Relaxed crystal structures

Hf3B3C (Cmcm), relaxed in PBEsol:
{"group": "Cmcm", "cell": {"a": 3.387, "b": 29.616, "c": 3.173}, "sites": [["Hf", "4c", 0, 0.046, 0.25], ["Hf", "4c", 0, 0.713, 0.25], ["Hf", "4c", 0, 0.8631, 0.25], ["B", "4c", 0, 0.4232, 0.25], ["B", "4c", 0, 0.4846, 0.25], ["B", "4c", 0, 0.6081, 0.25], ["C", "4c", 0, 0.7886, 0.25]]}

Hf4CO (P2/m), relaxed in r2SCAN:
{"group": "P2/m", "cell": {"a": 5.51, "b": 3.268, "c": 5.225, "beta": 90.38}, "sites": [["Hf", "2m", 0.3161, 0, 0.2654], ["Hf", "2n", 0.1767, 0.5, 0.7699], ["C", "1a", 0, 0, 0], ["O", "1h", 0.5, 0.5, 0.5]]}
